Relaxed structures: amorphous Si45B36Al19 oxynitride with 45% N

A learned potential made each cell by melting and quenching, and DFT then relaxed it at 0 K.

A cell of the glass, with its volume free (Al8B15N27O32Si19), relaxed in r2SCAN+rVV10:
101
Lattice="10.4503 0 0 0 10.4503 0 0 0 10.4503" pbc="T T T"
N 4.892 2.45 0.386
N 2.641 7.176 0.445
N 3.966 9.345 0.522
Si 3.372 3.135 0.676
O 3.482 4.765 0.715
Si 7.872 0.352 0.757
N 2.015 1.038 0.937
Al 1.08 8.245 1.042
B 0.357 4.55 1.132
O 9.933 3.511 1.277
N 7.344 4.146 1.344
N 6.571 6.943 1.381
O 7.123 9.626 1.604
Si 3.137 10.406 1.631
O 10.073 7.75 1.742
N 8.353 1.403 1.93
Si 8.51 3.103 2.04
Al 3.611 7.844 2.131
B 1.659 1.747 2.169
O 1.12 4.919 2.205
O 2.228 9.123 2.167
Si 7.278 5.59 2.287
N 2.571 2.944 2.375
Si 6.672 8.315 2.401
O 8.879 5.929 2.655
B 9.857 6.956 2.827
N 4.082 0.722 2.867
O 5.105 8.622 2.954
B 1.798 4.097 3.085
O 0.951 1.24 3.16
O 2.845 7.03 3.401
Si 3.695 2.234 3.621
Si 8.19 1.197 3.692
O 7.539 8.145 3.717
N 8.262 2.942 3.761
N 6.575 5.282 3.826
O 4.779 3.365 3.943
N 0.234 7.024 4.008
Al 5.22 10.181 3.964
N 9.352 0.07 4.252
N 1.635 4.223 4.42
Si 1.734 7.721 4.384
Si 0.515 0.356 4.511
N 6.868 0.398 4.584
Si 7.725 4.282 4.737
Al 0.233 5.348 4.681
N 1.569 9.455 4.742
Si 5.306 4.635 4.924
Al 8.237 9.224 4.887
O 3.001 1.874 5.011
N 9.14 4.855 5.354
O 4.394 9.777 5.53
N 3.939 5.398 5.632
O 0.675 1.316 5.831
N 2.7 7.608 5.929
N 6.549 4.077 5.997
Si 2.735 9.325 5.978
Al 2.285 4.569 6.077
B 3.852 6.726 6.166
O 8.812 8.248 6.18
Al 6.885 1.11 6.417
Si 2.135 1.699 6.42
B 4.261 0.42 6.534
B 9.686 5.017 6.638
O 0.634 5.362 6.551
O 5.174 1.333 6.727
N 2.889 0.25 7.013
O 4.864 7.153 7.045
O 7.954 2.289 7.13
N 2.303 3.144 7.258
B 9.482 8.297 7.335
O 7.227 10.152 7.419
Si 7.421 3.789 7.483
O 10.191 9.449 7.712
N 8.794 4.905 7.785
O 9.473 7.255 8.243
B 4.712 7.403 8.357
B 8.739 6.119 8.54
B 2.382 3.633 8.571
O 2.63 5.039 8.744
O 6.506 3.825 8.808
N 3.852 8.474 8.878
Si 7.373 10.081 8.988
O 0.758 1.028 9.174
Si 10.398 10.035 9.218
O 4.468 0.533 9.255
O 5.326 6.607 9.329
O 6.72 8.656 9.509
B 4.246 9.703 9.573
O 7.923 6.228 9.652
N 2.289 2.836 9.804
N 8.845 10.22 9.899
N 6.689 0.916 10.039
B 1.648 1.582 10.025
O 0.93 9.089 10.046
B 5.303 1.297 10.081
Si 6.682 7.13 10.089
B 3.336 8.206 10.189
Si 2.355 5.574 10.279
Al 6.383 3.452 10.447
O 0.736 5.201 10.435

A cell of the glass, with its volume free (Al7B15N26O32Si19), relaxed in r2SCAN+rVV10:
99
Lattice="10.2279 0 0 0 10.2279 0 0 0 10.2279" pbc="T T T"
O 8.232 8.938 0.036
N 2.052 9.591 0.001
Si 1.358 0.91 0.087
N 7.409 1.003 0.143
N 5.871 6.159 0.382
B 9.014 7.855 0.367
B 7.252 9.823 0.452
O 1.084 5.785 0.622
Si 6.458 2.372 0.7
B 2.418 5.068 0.703
O 6.124 9.253 0.973
O 5.004 1.779 1.316
Si 5.804 7.649 1.337
O 1.806 1.619 1.425
Al 2.917 8.832 1.442
O 4.191 7.685 1.539
N 7.135 3.607 1.721
O 2.563 4.289 1.737
N 9.377 7.485 1.716
Si 0.649 6.769 2.041
Al 6.29 5.29 2.153
O 1.745 7.908 2.353
Al 2.109 2.884 2.516
O 9.122 2.431 2.593
N 6.796 7.122 2.589
Si 4.512 1.204 2.746
B 8.131 3.403 2.746
O 3.553 10.038 2.683
Si 8.276 7.784 3.076
O 4.965 4.846 3.201
N 0.544 5.544 3.168
O 8.499 9.43 3.357
O 5.876 0.914 3.533
B 9.787 2.1 3.75
N 3.586 2.401 3.686
O 0.909 2.544 3.83
N 8.257 4.244 3.972
Si 4.769 3.697 4.284
Si 9.466 5.372 4.284
Al 3.143 9.269 4.318
B 1.383 5.499 4.354
O 2.662 5.875 4.455
N 8.761 6.905 4.481
B 8.985 10.047 4.485
B 6.354 1.621 4.634
N 6.297 3.027 4.69
N 9.243 1.241 4.766
Al 2.15 1.847 4.944
N 1.868 0.121 5.094
O 4.533 9.688 5.213
B 7.373 4.015 5.264
O 6.67 8.252 5.334
N 0.495 5.102 5.45
O 2.337 7.981 5.432
O 9.249 9.255 5.571
N 6.836 0.831 5.727
B 2.933 6.564 5.706
N 6.794 5.461 5.811
Si 7.611 7 5.756
N 4.347 4.14 5.939
Si 5.971 9.591 5.881
O 4.317 6.793 5.958
Si 8.316 1.567 6.267
Si 1.754 9.268 6.32
O 2.408 2.698 6.4
N 8.254 3.289 6.49
Si 5.215 5.545 6.457
B 3.488 3.406 6.754
B 1.035 5.312 6.757
O 2.256 5.937 6.834
Si 9.169 9.16 7.185
N 8.316 7.604 7.294
O 5.782 9.411 7.494
N 0.613 9.055 7.572
O 2.942 9.361 7.639
N 8.687 0.553 7.688
Si 8.93 4.085 7.905
N 0.327 4.97 7.997
O 5.175 5.671 8.115
O 3.787 3.143 8.175
B 8.502 6.699 8.383
Si 4.48 9.608 8.377
N 7.976 5.351 8.475
B 3.143 1.882 8.604
N 4.349 1.093 8.741
B 5.001 2.442 8.784
Si 1.763 8.776 8.799
O 1.891 1.792 9.006
O 8.994 2.886 9.03
O 1.877 7.192 9.001
Si 0.618 6.152 9.231
Si 8.747 1.297 9.265
Al 6.418 4.983 9.277
O 4.374 8.293 9.285
N 5.959 3.163 9.459
Al 4.361 6.543 9.511
N 9.461 7.083 9.462
O 3.226 5.299 9.927
O 10.02 0.753 10.097

A cell of the glass, with its volume free (Al9B15N26O33Si18), relaxed in r2SCAN+rVV10:
101
Lattice="10.4708 0 0 0 10.4708 0 0 0 10.4708" pbc="T T T"
Si 8.803 5.662 0.053
Si 5.94 6.701 0.153
Si 8.131 2.622 0.271
N 2.987 9.619 0.275
B 2.477 0.507 0.359
O 2.588 5.531 0.486
Si 5.268 2.861 0.67
N 7.401 6.273 0.839
O 6.023 9.701 0.813
Al 10.136 0.425 0.977
B 0.535 7.057 1.098
N 1.412 0.944 1.239
O 4.814 1.386 1.161
N 6.831 3.003 1.217
N 9.961 6.12 1.218
O 9.377 2.145 1.339
O 4.257 3.834 1.47
N 4.844 6.827 1.533
Si 3.77 5.375 1.576
Si 5.63 0.258 2.013
O 9.265 9.972 2.206
O 1.157 7.453 2.252
B 9.703 5.683 2.62
B 1.36 0.887 2.672
Al 6.995 6.27 2.712
Si 9.905 2.947 2.777
N 6.959 0.757 2.969
Al 6.847 2.746 3.025
N 10.265 4.508 3.113
O 6.326 4.664 3.09
Si 4.372 7.276 3.17
N 4.421 10.386 3.162
N 3.653 5.658 3.283
B 3.146 9.697 3.33
N 0.436 1.727 3.414
O 1.971 10.366 3.398
Si 8.354 10.394 3.459
N 8.685 6.293 3.611
O 8.451 3.014 3.747
N 3.093 8.309 3.685
Si 1.478 7.615 3.825
N 5.843 7.552 3.993
O 5.361 2.516 4.121
Al 5.122 4.366 4.359
O 7.889 9.029 4.419
Si 4.709 1.004 4.471
B 2.822 5.445 4.482
Al 8.688 4.65 4.615
O 0.229 8.264 4.608
O 9.196 0.583 4.71
B 10.248 1.442 4.689
O 1.72 6.212 4.68
Al 9.107 7.631 4.89
Si 6.297 8.851 4.984
O 3.284 1.372 5.147
N 3.547 4.618 5.373
O 6.753 4.618 5.395
N 5.504 10.343 5.517
O 0.028 2.283 5.73
B 2.883 1.135 6.426
N 9.423 4.706 6.363
O 1.758 0.419 6.654
B 6.395 4.596 6.699
N 8.517 7.278 6.666
B 3.764 4.621 6.757
O 6.643 8.778 6.761
Si 9.918 3.197 6.907
Si 6.038 10.378 7.148
N 5.061 4.307 7.175
O 7.169 1.058 7.259
O 3.694 1.696 7.387
B 7.903 8.34 7.42
Si 8.632 5.759 7.516
B 1.085 10.088 7.537
O 10.195 10.07 7.561
O 8.933 2.433 7.885
O 0.783 3.377 7.93
B 1.734 4.206 7.909
N 7.185 4.846 7.878
N 2.786 4.992 7.873
B 7.96 1.583 8.288
O 1.771 9.248 8.339
N 8.197 9.128 8.575
Si 5.719 4.343 8.736
B 9.507 9.728 8.733
N 5.223 10.406 8.69
Si 4.269 1.467 8.89
O 9.216 6.151 9.003
O 3.358 7.642 9.3
N 5.194 2.826 9.42
Al 3.355 5.89 9.425
O 5.982 8.017 9.645
N 7.791 1.295 9.683
O 2.945 1.384 9.834
N 5.112 5.503 9.754
Si 2.059 8.576 9.784
Al 6.997 9.968 9.772
Al 4.547 9.02 9.913
O 10.022 10.11 9.926
O 8.757 4.03 10.226
O 0.877 7.655 10.36

A cell of the glass, with its volume free (Al8B15N27O32Si19), relaxed in r2SCAN+rVV10:
101
Lattice="10.4638 0 0 0 10.4638 0 0 0 10.4638" pbc="T T T"
Al 6.53 10.409 0.023
N 6.904 8.625 0.058
Al 4.601 2.607 0.354
O 3.563 9.813 0.391
Si 6.467 7.034 0.469
Al 1.199 7.326 0.741
Si 10.411 1.319 0.806
O 10.051 10.111 0.843
O 9.046 2.155 0.855
N 5.701 1.296 0.969
O 4.964 7.039 1.176
Si 9.24 5.903 1.25
N 7.495 6.032 1.449
B 8.628 3.283 1.541
O 1.673 8.777 1.637
N 0.976 2.249 1.791
O 3.441 2.741 1.801
N 10.203 7.12 1.848
N 9.578 4.333 1.866
Si 3.026 9.623 1.942
B 2.324 1.886 2.01
N 7.297 3.327 2.044
B 4.37 6.105 1.978
O 5.057 4.888 2.101
Si 6.572 1.778 2.335
Si 6.697 4.875 2.474
Al 10.384 8.82 2.48
O 7.72 0.621 2.616
N 2.736 0.672 2.663
Si 0.338 3.578 2.739
N 3.229 6.63 2.734
N 1.572 4.486 3.399
N 3.613 9.033 3.447
B 7.643 9.975 3.405
Al 3.998 1.838 3.458
B 3.96 7.666 3.548
O 8.811 9.239 3.569
O 5.661 1.973 3.654
O 10.041 2.788 3.935
Si 2.275 5.914 3.954
N 0.587 9.515 4.023
O 6.474 9.61 3.964
O 6.787 5.19 4.064
B 2.546 3.884 4.329
Al 2.254 10.03 4.379
N 4.974 7.265 4.456
N 2.734 2.518 4.568
B 9.828 9.522 4.679
N 3.314 4.931 4.914
O 1.417 6.754 5.069
Si 5.857 8.598 5.078
Si 6.114 6.128 5.216
Si 9.825 3.192 5.479
B 1.972 1.923 5.584
O 9.512 4.782 5.732
N 7.009 7.507 5.727
O 8.464 2.37 5.79
N 2.3 0.55 5.938
O 9.397 9.65 5.942
O 5.105 9.5 6.197
N 0.883 2.812 6.265
Si 3.889 5.105 6.499
N 5.565 5.227 6.595
Si 1.587 6.804 6.724
O 6.953 0.907 6.842
B 8.15 1.532 6.797
B 3.201 0.443 7.039
B 7.628 7.846 6.968
O 3.122 6.455 7.072
Si 9.259 5.567 7.169
O 1.103 8.215 7.193
N 4.436 1.249 7.264
N 8.902 7.213 7.329
Al 9.942 8.741 7.345
N 3.199 3.831 7.433
Si 5.881 10.3 7.429
Si 1.474 3.8 7.508
N 0.646 5.446 7.669
O 9.105 1.342 7.764
O 8.137 4.666 7.912
N 7.008 8.845 7.883
Si 4.178 2.644 8.164
Al 6.47 5.119 8.241
O 2.867 10.07 8.15
B 8.778 0.505 8.773
O 9.663 9.834 8.859
B 6.808 8.082 9.121
O 5.304 10.338 9.099
N 1.185 3.512 9.201
O 5.287 3.45 9.168
N 6.443 6.636 9.265
Si 3.683 0.123 9.443
Si 0.725 5.159 9.52
O 7.822 0.695 9.63
N 3.23 1.901 9.594
B 1.755 2.258 9.641
O 0.902 1.213 9.934
O 0.489 8.286 9.898
O 9.731 5.596 10.101
B 10.251 9.369 10.054
O 1.851 5.941 10.363

A cell of the glass, with its volume free (Al7B15N26O32Si19), relaxed in r2SCAN+rVV10:
99
Lattice="10.5603 0 0 0 10.5603 0 0 0 10.5603" pbc="T T T"
N 7.723 9.555 0.003
O 2.731 1.362 0.109
N 5.242 3.504 0.095
N 7.928 4.536 0.235
O 3.023 9.205 0.191
B 1.781 9.835 0.239
Si 8.598 0.415 0.446
O 4.926 0.598 0.41
O 7.584 1.829 0.616
Si 3.014 5.369 0.785
B 7.601 8.302 0.769
O 0.483 2.601 1.057
O 1.585 5.934 1.29
O 4.922 7.868 1.261
N 1.194 10.152 1.535
Si 3.637 8.735 1.629
Al 0.25 1.152 1.905
Si 4.771 0.782 2.05
B 6.997 1.985 2.049
Al 4.945 3.619 1.98
Si 7.865 4.68 1.979
O 3.798 4.926 2.111
N 9.048 0.219 2.169
O 6.687 5.842 2.198
N 7.438 8.199 2.192
B 1.563 6.797 2.345
N 6.808 3.334 2.363
N 2.297 8.011 2.391
N 6.389 0.811 2.539
O 4.111 2.168 2.495
B 1.29 9.119 2.521
O 4.056 9.983 2.605
N 9.245 5.094 2.749
B 6.754 7.06 2.715
Al 7.38 9.919 2.854
O 0.7 6.553 3.446
B 10.293 5.14 3.576
N 0.46 8.976 3.679
O 0.233 1.426 3.762
Al 9.931 10.373 3.912
O 6.066 7.11 4.055
B 0.651 7.737 4.339
N 6.513 9.519 4.533
O 8.631 2.55 4.634
N 0.306 4.278 4.563
Si 10.254 2.699 4.71
B 5.965 8.294 4.873
B 5.152 6.51 5.197
O 6.241 1.679 5.283
O 4.639 5.304 5.345
O 9.053 10.049 5.354
Si 5.873 0.166 5.459
O 0.857 7.538 5.643
Si 7.621 2.365 5.892
N 5.14 7.733 5.929
B 0.78 4.246 6.047
N 0.179 2.628 6.346
N 2.322 3.847 6.326
O 7.053 3.822 6.368
Si 3.599 4.88 6.632
O 2.571 1.121 6.674
N 4.935 10.258 6.694
O 2.879 6.326 6.934
Si 8.878 10.385 6.925
Si 1.716 2.439 7.027
Si 1.268 6.71 6.988
N 8.284 1.392 7.096
N 0.322 5.298 7.063
Si 4.641 8.635 7.35
Si 3.579 0.263 7.575
O 8.016 9.217 7.745
O 10.361 10.454 7.65
Si 6.397 4.107 7.809
N 3.058 9.197 7.846
N 4.65 4.253 7.874
Al 9.742 2.156 8.109
B 9.932 5.042 8.123
O 1.123 7.727 8.233
O 9.406 3.833 8.414
O 6.933 5.504 8.444
B 1.809 8.875 8.515
O 1.168 2.383 8.598
N 5.586 8.377 8.725
O 4.136 1.134 8.799
O 6.89 2.913 8.796
O 9.447 6.105 8.92
Si 7.21 8.747 9.085
B 10.545 10.483 9.068
N 1.147 9.791 9.493
Si 4.265 4.367 9.57
N 9.661 0.837 9.749
Si 8.027 5.795 9.658
N 4.03 5.979 10.094
B 3.929 1.04 10.163
O 2.664 4.054 10.248
Al 5.268 7.281 10.204
N 7.337 7.294 10.245
Al 1.59 2.602 10.323
Si 6.895 3.218 10.392

A cell of the glass, with its volume free (Al8B15N27O32Si19), relaxed in r2SCAN+rVV10:
101
Lattice="10.5897 0 0 0 10.5897 0 0 0 10.5897" pbc="T T T"
O 7.204 1.764 0.038
Si 6.954 3.373 0.047
N 1.427 1.648 0.144
B 0.406 0.625 0.211
N 3.535 8.422 0.198
O 9.011 6.185 0.257
Si 9.273 9.833 0.393
O 1.36 7.284 0.615
O 6.293 7.216 0.666
Si 4.397 2.692 0.785
Al 0.241 5.978 0.8
B 2.68 7.425 0.834
Si 4.864 7.801 1.136
N 9.993 0.517 1.281
Al 1.368 3.199 1.315
Al 7.907 7.21 1.341
O 8.982 8.548 1.259
O 10.154 3.222 1.399
O 3.183 3.625 1.396
O 7.311 3.778 1.591
N 3.657 6.677 1.682
O 5.114 2.141 2.117
N 1.306 4.953 2.068
O 5.312 9.092 2.105
Si 10.054 1.868 2.198
O 3.255 0.267 2.535
Al 3.061 5.207 2.473
O 9.98 6.178 2.627
O 1.086 1.95 2.933
Si 7.566 3.282 3.103
B 0.449 5.359 3.088
O 7.732 6.873 3.123
O 8.709 1.963 3.156
Si 4.429 9.901 3.173
B 4.991 2.448 3.473
Si 2.451 1.211 3.624
O 8.367 4.395 3.897
N 6.218 2.923 4.05
N 3.621 2.425 4.142
Si 9.138 5.793 4.077
O 5.213 0.309 4.218
N 3.709 8.717 4.186
O 2.842 5.125 4.355
N 5.078 5.947 4.37
B 7.417 7.278 4.409
N 0.208 5.201 4.491
O 10.203 10.252 4.522
Al 9.104 0.971 4.668
O 7.675 0.123 4.806
Si 4.769 7.508 4.776
N 6.379 8.175 4.84
B 2.567 9.283 4.832
N 2.169 0.107 4.865
B 4.249 5.054 4.986
N 8.388 6.675 5.341
Si 6.275 0.326 5.438
B 3.392 3.126 5.4
Si 1.549 4.903 5.434
N 1.58 8.557 5.61
O 9.682 2.193 5.679
Si 0.738 10.106 5.65
Al 6.205 3.497 5.801
N 4.436 3.989 5.933
N 2.045 3.321 6.035
B 6.475 8.469 6.256
O 6.396 1.734 6.469
O 3.974 7.445 6.505
O 1.736 6.013 6.634
O 7.143 4.608 6.705
N 6.016 9.753 6.652
Si 2.213 7.576 6.824
Si 7.769 6.087 6.852
N 0.332 0.077 7.212
N 6.623 7.351 7.215
Al 9.98 1.735 7.288
B 1.865 3.321 7.459
B 7.088 1.367 7.734
Si 5.085 7.383 7.909
O 8.353 1.691 7.98
O 0.508 3.076 7.978
O 8.872 5.997 8.076
B 5.71 9.991 8.057
N 2.026 8.394 8.297
N 4.9 8.933 8.628
Si 1.073 9.912 8.558
N 6.297 0.576 8.658
N 2.465 3.872 8.662
O 4.564 6.116 8.716
B 1.027 4.016 9.036
N 2.549 0.05 9.142
Al 4.157 4.508 9.098
Si 3.328 9.127 9.289
Si 9.129 5.231 9.494
O 7.966 4.108 9.623
N 0.204 4.845 9.781
B 7.103 0.617 9.894
N 0.054 10.076 9.923
B 2.599 1.09 10.12
O 7.851 10.134 10.222
N 5.296 3.689 10.299
O 3.862 1.474 10.498
